Relaxed structures from a DFT study of C on S's site in free-standing monolayer MoS2 (2H) under 2% biaxial tension

They can include metastable forms and reference structures, such as a clean host or a free molecule. Learned potentials proposed many of the starting structures, and made any amorphous part.

A slab (CMo36S71, charge -2), relaxed in r2SCAN+rVV10:
108
Lattice="19.4144 0 0 -9.7072 16.8134 0 0 0 19" pbc="T T F"
S 0.001 1.869 7.839
S 3.232 1.868 8.054
S 6.473 1.862 8.077
S 9.708 1.862 8.087
S 12.944 1.862 8.077
S 16.185 1.868 8.054
S -1.615 4.666 8.054
S 1.617 4.666 8.054
S 4.856 4.671 8.071
S 8.091 4.665 8.086
S 11.326 4.665 8.086
S 14.56 4.671 8.071
S -3.23 7.477 8.077
S 0.001 7.471 8.075
S 3.232 7.476 8.077
S 6.469 7.475 8.086
S 9.708 7.472 8.088
S 12.948 7.475 8.086
S -4.847 10.278 8.087
S -1.614 10.277 8.087
S 1.616 10.277 8.087
S 4.85 10.278 8.086
S 8.086 10.277 8.086
S 11.331 10.277 8.086
S -6.465 13.079 8.078
S -3.232 13.079 8.088
S 0.001 13.077 8.09
S 3.234 13.079 8.088
S 6.467 13.079 8.077
S 9.708 13.074 8.072
S -8.092 15.882 8.055
S -4.855 15.88 8.075
S -1.617 15.876 8.088
S 1.619 15.876 8.088
S 4.857 15.88 8.075
S 8.095 15.882 8.055
Mo 3.226 0.005 9.596
Mo 16.191 0.006 9.596
Mo 0.001 0.124 9.553
Mo -1.511 2.741 9.551
Mo 1.514 2.742 9.551
Mo 4.855 2.807 9.601
Mo 8.087 2.794 9.62
Mo 11.329 2.794 9.62
Mo 14.562 2.807 9.601
Mo 0.001 5.593 9.596
Mo 3.241 5.603 9.601
Mo 6.469 5.602 9.615
Mo 9.708 5.601 9.621
Mo 12.948 5.602 9.615
Mo 16.175 5.603 9.601
Mo -4.844 8.408 9.62
Mo -1.613 8.403 9.617
Mo 1.615 8.403 9.617
Mo 4.847 8.408 9.62
Mo 8.088 8.408 9.621
Mo 11.329 8.408 9.621
Mo -6.465 11.215 9.62
Mo -3.231 11.211 9.623
Mo 0.001 11.21 9.625
Mo 3.234 11.211 9.623
Mo 6.467 11.215 9.62
Mo 9.708 11.212 9.616
Mo -4.854 14.016 9.617
Mo -1.616 14.011 9.625
Mo 1.618 14.011 9.625
Mo 4.856 14.016 9.617
Mo 8.095 14.007 9.602
Mo 11.322 14.007 9.602
Mo -3.24 16.811 9.617
Mo 0.001 16.81 9.623
Mo 3.242 16.811 9.617
C 0.001 1.869 10.579
S 3.179 1.881 11.121
S 16.238 1.881 11.121
S -1.599 4.614 11.121
S 1.601 4.614 11.121
S 4.842 4.663 11.14
S 14.575 4.663 11.141
S 0.001 7.449 11.146
S 9.708 13.09 11.141
S -8.129 15.922 11.122
S -4.873 15.891 11.146
S 4.876 15.891 11.146
S 8.132 15.922 11.122
S 6.456 1.866 11.151
S 9.708 1.865 11.156
S 12.961 1.867 11.151
S 8.085 4.666 11.153
S 11.331 4.666 11.153
S -3.225 7.459 11.151
S 3.227 7.459 11.151
S 6.466 7.47 11.153
S 9.708 7.472 11.155
S 12.95 7.47 11.153
S -4.849 10.276 11.157
S -1.615 10.27 11.157
S 1.617 10.27 11.157
S 4.852 10.276 11.157
S 8.089 10.281 11.153
S 11.328 10.281 11.153
S -6.478 13.092 11.152
S -3.238 13.081 11.157
S 0.001 13.077 11.161
S 3.24 13.081 11.157
S 6.48 13.092 11.152
S -1.622 15.88 11.157
S 1.625 15.88 11.157

A slab (CMo36S71, charge -2, net moment 2 μB), relaxed in r2SCAN+rVV10:
108
Lattice="19.4144 0 0 -9.7072 16.8134 0 0 0 19" pbc="T T F"
S 0.001 1.868 7.86
S 3.247 1.859 8.025
S 16.17 1.86 8.026
S -1.615 4.683 8.027
S 1.617 4.684 8.024
S -8.075 15.875 8.025
S 8.077 15.873 8.024
S 6.476 1.865 8.063
S 9.707 1.867 8.074
S 12.941 1.864 8.064
S 4.852 4.67 8.058
S 8.09 4.668 8.074
S 11.327 4.668 8.074
S 14.562 4.67 8.058
S -3.233 7.477 8.064
S 0 7.484 8.054
S 3.235 7.475 8.064
S 6.472 7.474 8.073
S 9.707 7.473 8.077
S 12.946 7.472 8.074
S -4.853 10.276 8.074
S -1.617 10.277 8.072
S 1.619 10.279 8.071
S 4.853 10.275 8.074
S 8.089 10.275 8.073
S 11.328 10.276 8.073
S -6.467 13.075 8.063
S -3.231 13.076 8.071
S 0 13.077 8.074
S 3.233 13.074 8.071
S 6.469 13.077 8.063
S 9.707 13.079 8.058
S -4.844 15.874 8.054
S -1.615 15.876 8.071
S 1.616 15.877 8.071
S 4.844 15.874 8.053
Mo 0 0.07 9.512
Mo -1.554 2.766 9.514
Mo 1.558 2.768 9.513
Mo 3.234 0.001 9.57
Mo 6.469 -0.001 9.598
Mo 9.707 -0.001 9.606
Mo 12.947 -0.002 9.598
Mo 16.182 -0.001 9.57
Mo 4.844 2.796 9.581
Mo 8.085 2.799 9.605
Mo 11.329 2.798 9.605
Mo 14.572 2.797 9.581
Mo -3.226 5.597 9.581
Mo 0.002 5.602 9.57
Mo 3.226 5.597 9.58
Mo 6.466 5.602 9.601
Mo 9.708 5.602 9.608
Mo 12.95 5.6 9.601
Mo -4.848 8.406 9.605
Mo -1.614 8.405 9.598
Mo 1.616 8.405 9.598
Mo 4.85 8.404 9.605
Mo 8.088 8.408 9.608
Mo 11.328 8.407 9.608
Mo -6.47 11.215 9.604
Mo -3.234 11.21 9.606
Mo 0.001 11.209 9.606
Mo 3.236 11.209 9.606
Mo 6.472 11.214 9.604
Mo 9.707 11.216 9.601
Mo -8.089 14.023 9.581
Mo -4.854 14.014 9.598
Mo -1.617 14.011 9.606
Mo 1.619 14.01 9.606
Mo 4.854 14.014 9.597
Mo 8.091 14.024 9.58
C 0 1.868 10.498
S 3.177 1.869 11.093
S 6.454 1.867 11.13
S 9.706 1.868 11.138
S 12.963 1.866 11.129
S 16.239 1.869 11.093
S -1.588 4.618 11.093
S 1.591 4.618 11.093
S 4.833 4.659 11.12
S 8.083 4.666 11.137
S 11.333 4.667 11.137
S 14.581 4.659 11.121
S -3.224 7.457 11.129
S 0 7.456 11.123
S 3.226 7.455 11.129
S 6.467 7.469 11.137
S 9.707 7.473 11.14
S 12.95 7.467 11.137
S -4.853 10.276 11.138
S -1.616 10.269 11.137
S 1.619 10.27 11.137
S 4.854 10.275 11.138
S 8.091 10.281 11.137
S 11.325 10.283 11.137
S -6.479 13.093 11.13
S -3.238 13.081 11.137
S 0 13.077 11.14
S 3.24 13.079 11.137
S 6.482 13.095 11.129
S 9.707 13.101 11.12
S -8.119 15.93 11.092
S -4.869 15.888 11.123
S -1.622 15.88 11.137
S 1.624 15.881 11.137
S 4.869 15.888 11.123
S 8.122 15.929 11.093

A slab (CMo36S71, charge -2), relaxed in HSE06:
108
Lattice="19.28 0 0 -9.64 16.697 0 0 0 19" pbc="T T F"
S -0.003 1.857 7.849
S 9.641 1.849 8.093
S 12.854 1.85 8.085
S 3.206 1.856 8.061
S 6.428 1.85 8.083
S 16.07 1.852 8.058
S -1.603 4.636 8.058
S 1.606 4.633 8.061
S 4.825 4.641 8.077
S 8.036 4.633 8.092
S 11.247 4.633 8.093
S 14.458 4.639 8.079
S -3.208 7.423 8.085
S 0.001 7.419 8.081
S 3.21 7.424 8.083
S 6.424 7.424 8.092
S 9.641 7.42 8.096
S 12.858 7.423 8.093
S -4.815 10.206 8.093
S -1.604 10.205 8.094
S 1.605 10.205 8.094
S 4.816 10.206 8.093
S 8.029 10.204 8.093
S 11.252 10.204 8.093
S -6.422 12.988 8.083
S -3.211 12.988 8.094
S 0 12.986 8.096
S 3.212 12.988 8.095
S 6.423 12.988 8.084
S 9.64 12.98 8.078
S -8.038 15.774 8.061
S -4.823 15.771 8.081
S -1.607 15.767 8.094
S 1.607 15.766 8.094
S 4.822 15.769 8.082
S 8.038 15.773 8.062
Mo -1.508 2.726 9.544
Mo 3.203 0.006 9.594
Mo 6.421 -0.001 9.615
Mo 16.076 0.004 9.595
Mo -0.001 0.125 9.551
Mo 1.498 2.721 9.55
Mo 4.822 2.791 9.598
Mo 8.031 2.776 9.618
Mo 11.251 2.776 9.619
Mo 14.462 2.788 9.6
Mo 0.001 5.555 9.594
Mo 3.223 5.563 9.599
Mo 6.426 5.564 9.613
Mo 9.641 5.562 9.62
Mo 12.857 5.563 9.615
Mo 16.063 5.561 9.6
Mo -4.812 8.349 9.619
Mo -1.602 8.344 9.616
Mo 1.604 8.344 9.615
Mo 4.814 8.35 9.618
Mo 8.032 8.349 9.62
Mo 11.25 8.349 9.62
Mo -6.421 11.137 9.618
Mo -3.21 11.132 9.622
Mo 0 11.132 9.623
Mo 3.211 11.132 9.622
Mo 6.422 11.136 9.618
Mo 9.641 11.132 9.614
Mo -4.822 13.919 9.615
Mo -1.606 13.914 9.623
Mo 1.607 13.914 9.623
Mo 4.822 13.919 9.616
Mo 8.04 13.907 9.6
Mo 11.24 13.908 9.599
Mo 0 16.694 9.622
Mo 3.219 16.695 9.616
C -0.002 1.857 10.574
S 3.156 1.871 11.111
S 6.41 1.855 11.14
S 9.64 1.852 11.147
S 12.872 1.854 11.141
S 16.126 1.867 11.111
S -1.587 4.581 11.111
S 1.591 4.582 11.111
S 4.81 4.632 11.131
S 8.03 4.633 11.143
S 11.252 4.633 11.144
S 14.474 4.63 11.132
S -3.203 7.405 11.141
S 0.001 7.397 11.136
S 3.206 7.406 11.141
S 6.422 7.419 11.143
S 9.641 7.42 11.146
S 12.86 7.418 11.144
S -4.817 10.205 11.147
S -1.604 10.198 11.147
S 1.606 10.198 11.147
S 4.818 10.205 11.147
S 8.032 10.209 11.144
S 11.249 10.209 11.144
S -6.435 13.001 11.141
S -3.218 12.991 11.147
S 3.218 12.99 11.147
S 6.436 13 11.141
S 9.641 12.998 11.131
S -8.075 15.811 11.111
S -4.842 15.782 11.136
S -1.613 15.771 11.147
S 1.613 15.77 11.147
S 4.841 15.78 11.137
S 8.075 15.811 11.112
S 0 12.986 11.151

A slab (CMo36S71), relaxed in HSE06:
108
Lattice="19.28 0 0 -9.64 16.697 0 0 0 19" pbc="T T F"
S 0 1.855 7.93
S 3.265 1.854 7.943
S 16.016 1.854 7.942
S -1.631 4.683 7.943
S 1.632 4.683 7.942
S -8.007 15.725 7.943
S 8.007 15.725 7.942
S 6.447 1.853 7.996
S 9.64 1.855 8.01
S 12.834 1.853 7.996
S 4.834 4.646 7.996
S 8.038 4.639 8.01
S 11.242 4.639 8.01
S 14.447 4.646 7.996
S -3.221 7.439 7.996
S 0 7.437 7.989
S 3.222 7.439 7.996
S 6.431 7.424 8.01
S 9.64 7.421 8.015
S 12.85 7.424 8.01
S -4.82 10.204 8.01
S -1.607 10.209 8.005
S 1.607 10.209 8.005
S 4.82 10.204 8.01
S 8.033 10.199 8.01
S 11.248 10.199 8.01
S -6.415 12.97 7.996
S -3.208 12.983 8.005
S 0 12.986 8.008
S 3.209 12.983 8.005
S 6.415 12.97 7.996
S 9.64 12.971 7.996
S -4.806 15.761 7.989
S -1.601 15.767 8.005
S 1.602 15.767 8.005
S 4.806 15.761 7.989
Mo 1.65 2.808 9.428
Mo 17.63 2.808 9.428
Mo 9.64 16.647 9.428
Mo 3.209 0.002 9.492
Mo 6.43 0.001 9.526
Mo 9.64 -0.002 9.537
Mo 12.851 0.001 9.526
Mo 16.071 0.002 9.491
Mo 4.83 2.775 9.508
Mo 8.035 2.782 9.537
Mo 11.246 2.782 9.537
Mo 14.45 2.775 9.508
Mo -3.212 5.578 9.508
Mo 0 5.56 9.492
Mo 3.212 5.578 9.508
Mo 6.43 5.567 9.534
Mo 9.64 5.565 9.542
Mo 12.851 5.567 9.534
Mo -4.82 8.35 9.537
Mo 4.82 8.35 9.537
Mo 8.033 8.349 9.542
Mo 11.248 8.349 9.542
Mo -1.609 8.35 9.526
Mo 1.609 8.35 9.526
Mo -6.425 11.13 9.537
Mo -3.212 11.132 9.537
Mo 0 11.131 9.535
Mo 3.212 11.132 9.537
Mo 6.426 11.13 9.537
Mo 9.64 11.128 9.534
Mo -8.022 13.909 9.508
Mo -4.819 13.911 9.526
Mo -1.607 13.914 9.535
Mo 1.607 13.914 9.535
Mo 4.819 13.911 9.526
Mo 8.022 13.909 9.508
C 0 1.855 10.126
S 3.18 1.859 11.015
S 16.1 1.859 11.015
S -1.593 4.607 11.015
S 1.594 4.607 11.015
S 4.811 4.632 11.043
S 14.47 4.632 11.043
S 0 7.402 11.039
S 9.64 12.997 11.043
S -8.054 15.796 11.015
S -4.836 15.779 11.039
S 4.836 15.779 11.039
S 8.054 15.796 11.015
S 6.42 1.853 11.057
S 9.64 1.853 11.066
S 12.861 1.852 11.057
S 8.031 4.637 11.067
S 11.25 4.637 11.067
S -3.207 7.416 11.057
S 3.208 7.416 11.057
S 6.424 7.419 11.067
S 9.64 7.421 11.07
S 12.856 7.419 11.067
S -4.818 10.204 11.066
S -1.605 10.199 11.062
S 1.605 10.199 11.062
S 4.819 10.204 11.066
S 8.034 10.207 11.067
S 11.246 10.207 11.067
S -6.428 12.994 11.057
S -3.216 12.99 11.062
S 0 12.986 11.064
S 3.216 12.99 11.062
S 6.428 12.994 11.057
S -1.611 15.77 11.062
S 1.611 15.77 11.062

A slab (CMo36S71, charge -1, net moment 1 μB), relaxed in HSE06:
108
Lattice="19.28 0 0 -9.64 16.697 0 0 0 19" pbc="T T F"
S 3.284 1.854 7.941
S 15.996 1.854 7.938
S -1.636 4.692 7.944
S 1.636 4.692 7.945
S -8.002 15.716 7.932
S 8.002 15.715 7.931
S 12.824 1.85 7.993
S -0.001 1.856 7.967
S 6.457 1.85 7.994
S 9.64 1.851 8.01
S 4.842 4.645 7.998
S 8.042 4.639 8.013
S 11.239 4.639 8.013
S 14.439 4.644 7.998
S -3.224 7.443 7.999
S 0 7.441 7.991
S 3.225 7.443 7.999
S 6.431 7.427 8.013
S 9.64 7.421 8.018
S 12.849 7.427 8.013
S -4.819 10.205 8.012
S -1.606 10.213 8.007
S 1.607 10.213 8.007
S 4.82 10.205 8.012
S 8.033 10.199 8.012
S 11.248 10.199 8.012
S -6.41 12.968 7.995
S -3.206 12.982 8.005
S 0 12.986 8.009
S 3.207 12.982 8.005
S 6.41 12.967 7.994
S 9.64 12.968 7.998
S -4.802 15.758 7.99
S -1.599 15.764 8.006
S 1.599 15.764 8.005
S 4.802 15.758 7.989
Mo 1.68 2.814 9.423
Mo 17.598 2.815 9.421
Mo 9.639 16.614 9.413
Mo 6.434 0 9.525
Mo 12.846 0 9.524
Mo 4.85 2.774 9.507
Mo 8.04 2.778 9.537
Mo 11.242 2.778 9.537
Mo 14.432 2.772 9.506
Mo -3.222 5.58 9.507
Mo -0.001 5.569 9.49
Mo 3.224 5.581 9.508
Mo 6.433 5.57 9.534
Mo 9.641 5.566 9.542
Mo 12.848 5.569 9.534
Mo 11.247 8.35 9.542
Mo -4.822 8.354 9.537
Mo -1.607 8.356 9.526
Mo 1.608 8.355 9.526
Mo 4.822 8.355 9.537
Mo 8.034 8.35 9.542
Mo -6.425 11.132 9.537
Mo -3.212 11.134 9.537
Mo 0 11.134 9.536
Mo 3.212 11.134 9.537
Mo 6.425 11.132 9.537
Mo 9.64 11.127 9.533
Mo -8.017 13.906 9.505
Mo -4.815 13.909 9.524
Mo -1.605 13.912 9.535
Mo 1.606 13.913 9.535
Mo 4.816 13.909 9.524
Mo 8.016 13.906 9.504
Mo -6.431 16.694 9.486
Mo 0.001 16.693 9.536
Mo 6.432 16.695 9.485
C -0.001 1.858 10.045
S 3.194 1.859 11.008
S 16.088 1.858 11.008
S -1.597 4.61 11.009
S 1.598 4.611 11.009
S 4.818 4.63 11.039
S 14.463 4.629 11.038
S 0 7.405 11.036
S 9.64 12.998 11.036
S -8.056 15.796 11.009
S -4.836 15.777 11.032
S 4.837 15.777 11.032
S 8.055 15.795 11.009
S 6.428 1.849 11.057
S 9.641 1.849 11.065
S 12.853 1.849 11.056
S 8.033 4.636 11.064
S 11.248 4.636 11.064
S -3.21 7.418 11.053
S 3.211 7.419 11.053
S 6.425 7.422 11.065
S 9.64 7.421 11.069
S 12.856 7.421 11.065
S -4.819 10.206 11.065
S -1.604 10.203 11.06
S 1.605 10.203 11.06
S 4.819 10.207 11.065
S 8.035 10.209 11.065
S 11.246 10.209 11.065
S -6.425 12.995 11.054
S -3.215 12.99 11.06
S 0 12.987 11.063
S 3.216 12.99 11.06
S 6.425 12.995 11.054
S -1.609 15.768 11.06
S 1.61 15.768 11.06

A slab (CMo36S71), relaxed in rev-vdW-DF2:
108
Lattice="19.4005 0 0 -9.7003 16.8013 0 0 0 19" pbc="T T F"
S 0 1.867 7.869
S 3.264 1.857 7.986
S 6.479 1.864 8.024
S 9.7 1.867 8.034
S 12.922 1.864 8.025
S 16.136 1.857 7.986
S -1.624 4.699 7.986
S 1.624 4.699 7.986
S 4.853 4.669 8.021
S 8.085 4.668 8.034
S 11.316 4.668 8.034
S 14.547 4.669 8.022
S -3.237 7.479 8.025
S 0 7.487 8.015
S 3.237 7.479 8.024
S 6.468 7.468 8.034
S 9.7 7.467 8.038
S 12.932 7.468 8.034
S -4.851 10.267 8.034
S -1.618 10.273 8.03
S 1.618 10.273 8.03
S 4.85 10.267 8.034
S 8.083 10.266 8.034
S 11.317 10.266 8.034
S -6.459 13.059 8.025
S -3.229 13.064 8.03
S 0 13.068 8.032
S 3.229 13.064 8.03
S 6.459 13.059 8.025
S 9.7 13.064 8.021
S -8.06 15.846 7.986
S 8.059 15.846 7.986
S -4.833 15.858 8.015
S -1.611 15.866 8.03
S 1.611 15.866 8.03
S 4.833 15.858 8.016
Mo 0 0.01 9.488
Mo -1.608 2.795 9.489
Mo 1.608 2.795 9.488
Mo 0 5.607 9.546
Mo -6.461 16.798 9.546
Mo 6.461 16.798 9.546
Mo 6.47 -0.002 9.573
Mo 9.7 -0.001 9.581
Mo 12.931 -0.002 9.573
Mo 4.849 2.792 9.556
Mo 8.083 2.8 9.58
Mo 11.318 2.8 9.581
Mo 14.552 2.792 9.557
Mo -3.225 5.603 9.557
Mo 3.225 5.604 9.556
Mo 6.464 5.599 9.577
Mo 9.7 5.6 9.584
Mo 12.936 5.599 9.578
Mo -4.849 8.4 9.581
Mo -1.617 8.404 9.573
Mo 1.617 8.404 9.573
Mo 4.849 8.4 9.58
Mo 8.083 8.401 9.584
Mo 11.318 8.401 9.584
Mo -6.467 11.202 9.58
Mo -3.233 11.201 9.581
Mo 0 11.202 9.58
Mo 3.233 11.201 9.581
Mo 6.467 11.202 9.581
Mo 9.7 11.204 9.578
Mo -8.077 14.007 9.556
Mo -4.847 13.999 9.573
Mo -1.616 14.001 9.58
Mo 1.616 14.001 9.58
Mo 4.847 13.999 9.573
Mo 8.077 14.007 9.556
C 0 1.867 10.319
S 3.194 1.864 11.081
S 6.457 1.864 11.119
S 9.7 1.867 11.129
S 12.944 1.864 11.12
S 16.207 1.863 11.082
S -1.594 4.635 11.082
S 1.594 4.635 11.081
S 4.835 4.659 11.11
S 8.079 4.666 11.128
S 11.321 4.666 11.129
S 14.565 4.659 11.111
S -3.226 7.46 11.12
S 0 7.46 11.111
S 3.226 7.46 11.119
S 6.463 7.464 11.128
S 9.7 7.467 11.131
S 12.937 7.464 11.129
S -4.85 10.268 11.129
S -1.616 10.266 11.126
S 1.616 10.266 11.126
S 4.85 10.267 11.129
S 8.085 10.272 11.129
S 11.316 10.272 11.129
S -6.47 13.078 11.12
S -3.235 13.069 11.126
S 0 13.068 11.128
S 3.235 13.069 11.126
S 6.47 13.078 11.12
S 9.7 13.085 11.111
S -8.1 15.904 11.081
S -4.856 15.872 11.111
S -1.619 15.868 11.126
S 1.619 15.868 11.126
S 4.857 15.872 11.112
S 8.1 15.904 11.082

A slab (CMo36S71, charge -1, net moment 1 μB), relaxed in rev-vdW-DF2:
108
Lattice="19.4005 0 0 -9.7003 16.8013 0 0 0 19" pbc="T T F"
S 0 1.867 7.848
S 3.244 1.858 8.015
S 6.471 1.863 8.049
S 12.93 1.863 8.049
S 16.157 1.858 8.015
S -1.614 4.68 8.015
S 1.615 4.68 8.015
S 4.849 4.666 8.043
S 14.551 4.667 8.043
S -3.232 7.472 8.049
S 0 7.479 8.04
S 3.232 7.472 8.049
S -6.462 13.066 8.049
S 6.462 13.067 8.048
S 9.7 13.069 8.043
S -8.071 15.863 8.015
S -4.84 15.862 8.04
S 4.84 15.862 8.04
S 8.071 15.863 8.015
S 9.7 1.865 8.058
S 8.083 4.665 8.058
S 11.317 4.665 8.058
S 6.465 7.468 8.058
S 9.7 7.467 8.061
S 12.936 7.468 8.058
S -4.848 10.268 8.058
S -1.616 10.272 8.055
S 1.616 10.272 8.055
S 4.848 10.268 8.058
S 8.082 10.269 8.058
S 11.319 10.269 8.058
S -3.229 13.066 8.055
S 0 13.068 8.057
S 3.229 13.066 8.055
S -1.613 15.865 8.056
S 1.613 15.865 8.055
Mo 0 0.07 9.518
Mo -1.556 2.765 9.518
Mo 1.556 2.765 9.519
Mo 3.234 0 9.572
Mo 16.166 0 9.571
Mo 4.842 2.796 9.581
Mo 8.08 2.796 9.603
Mo 11.32 2.796 9.603
Mo 14.558 2.796 9.581
Mo -3.226 5.596 9.581
Mo 0 5.601 9.572
Mo 3.226 5.596 9.581
Mo 6.462 5.597 9.599
Mo 9.7 5.598 9.606
Mo 12.939 5.597 9.6
Mo -4.845 8.4 9.603
Mo -1.614 8.401 9.597
Mo 1.614 8.401 9.597
Mo 4.845 8.4 9.603
Mo 8.082 8.402 9.605
Mo 11.319 8.402 9.605
Mo -6.465 11.206 9.603
Mo -3.232 11.202 9.604
Mo 0 11.202 9.604
Mo 3.232 11.202 9.604
Mo 6.465 11.206 9.603
Mo 9.7 11.207 9.599
Mo -8.084 14.01 9.581
Mo -4.848 14.003 9.597
Mo -1.616 14.001 9.604
Mo 1.616 14.001 9.604
Mo 4.848 14.003 9.597
Mo 8.084 14.01 9.581
Mo -3.234 16.799 9.597
Mo 0 16.799 9.605
Mo 3.234 16.799 9.597
C 0 1.867 10.502
S 3.178 1.868 11.107
S 6.45 1.865 11.142
S 12.951 1.865 11.142
S 16.222 1.868 11.107
S -1.59 4.619 11.107
S 1.59 4.619 11.107
S 4.832 4.657 11.134
S 8.077 4.664 11.149
S 11.323 4.664 11.149
S 14.569 4.657 11.134
S -3.223 7.453 11.142
S 0 7.453 11.137
S 3.223 7.454 11.142
S 6.461 7.464 11.149
S 12.939 7.464 11.149
S -1.616 10.264 11.15
S 1.615 10.264 11.15
S 8.084 10.274 11.149
S 11.317 10.274 11.149
S -6.474 13.083 11.142
S -3.236 13.071 11.15
S 3.236 13.071 11.15
S 6.474 13.084 11.142
S 9.7 13.089 11.133
S -8.112 15.915 11.107
S -4.862 15.875 11.137
S -1.62 15.869 11.15
S 1.62 15.869 11.15
S 4.862 15.875 11.137
S 8.112 15.915 11.107
S 9.7 1.865 11.151
S 9.7 7.467 11.152
S -4.849 10.268 11.15
S 4.849 10.268 11.15
S 0 13.068 11.152

A slab (CMo36S71, charge -2), relaxed in rev-vdW-DF2:
108
Lattice="19.4005 0 0 -9.7003 16.8013 0 0 0 19" pbc="T T F"
S 0 1.868 7.829
S 3.229 1.866 8.04
S 16.171 1.867 8.039
S -1.615 4.664 8.039
S 1.615 4.664 8.04
S -8.087 15.87 8.04
S 8.087 15.871 8.041
S 6.468 1.86 8.063
S 9.7 1.86 8.073
S 12.933 1.86 8.063
S 4.851 4.668 8.058
S 8.084 4.662 8.072
S 11.317 4.662 8.073
S 14.549 4.668 8.058
S -3.228 7.472 8.063
S 0 7.467 8.06
S 3.228 7.472 8.063
S 6.462 7.47 8.072
S 9.7 7.467 8.076
S 12.938 7.47 8.073
S -4.844 10.271 8.073
S -1.614 10.27 8.074
S 1.614 10.27 8.074
S 4.845 10.271 8.073
S 8.079 10.27 8.073
S 11.322 10.27 8.073
S -6.461 13.07 8.064
S -3.23 13.069 8.074
S 0 13.068 8.076
S 3.23 13.069 8.074
S 6.461 13.07 8.064
S 9.7 13.065 8.058
S -4.851 15.868 8.061
S -1.616 15.864 8.074
S 1.616 15.864 8.074
S 4.852 15.868 8.061
Mo -1.515 2.742 9.549
Mo 1.515 2.742 9.549
Mo 3.224 0.004 9.593
Mo 16.177 0.005 9.593
Mo 0 0.119 9.551
Mo 4.85 2.803 9.599
Mo 8.08 2.792 9.618
Mo 11.32 2.792 9.618
Mo 14.55 2.804 9.599
Mo 0 5.591 9.593
Mo 3.236 5.599 9.599
Mo 6.463 5.598 9.613
Mo 9.7 5.596 9.619
Mo 12.937 5.598 9.613
Mo 16.164 5.6 9.599
Mo -4.841 8.402 9.618
Mo -1.612 8.399 9.615
Mo 1.612 8.399 9.615
Mo 4.842 8.402 9.617
Mo 8.08 8.402 9.619
Mo 11.32 8.402 9.619
Mo -6.461 11.208 9.618
Mo -3.23 11.203 9.621
Mo 0 11.202 9.623
Mo 3.23 11.203 9.621
Mo 6.461 11.208 9.618
Mo 9.7 11.204 9.613
Mo -4.85 14.006 9.615
Mo -1.616 14.001 9.623
Mo 1.616 14.001 9.623
Mo 4.85 14.006 9.615
Mo 8.087 13.997 9.599
Mo 11.314 13.998 9.6
Mo -3.238 16.798 9.615
Mo 0 16.797 9.621
Mo 3.238 16.799 9.615
C 0 1.867 10.586
S 3.176 1.879 11.129
S 16.225 1.88 11.129
S -1.599 4.611 11.128
S 1.599 4.611 11.129
S 4.836 4.659 11.149
S 14.564 4.659 11.149
S -8.124 15.91 11.129
S 8.124 15.91 11.129
S 6.45 1.865 11.16
S 9.7 1.863 11.165
S 12.951 1.865 11.16
S 8.078 4.662 11.162
S 11.323 4.662 11.162
S 0 7.444 11.155
S -3.223 7.454 11.16
S 3.223 7.454 11.16
S 6.46 7.464 11.162
S 9.7 7.467 11.163
S 12.941 7.465 11.162
S -4.847 10.269 11.166
S -1.615 10.263 11.167
S 1.615 10.262 11.166
S 4.847 10.269 11.165
S 8.082 10.274 11.162
S 11.318 10.274 11.162
S -6.474 13.083 11.161
S -3.237 13.072 11.167
S 0 13.068 11.171
S 3.237 13.072 11.167
S 6.474 13.083 11.161
S 9.7 13.082 11.15
S -4.87 15.879 11.155
S -1.622 15.869 11.167
S 1.622 15.869 11.167
S 4.871 15.88 11.155
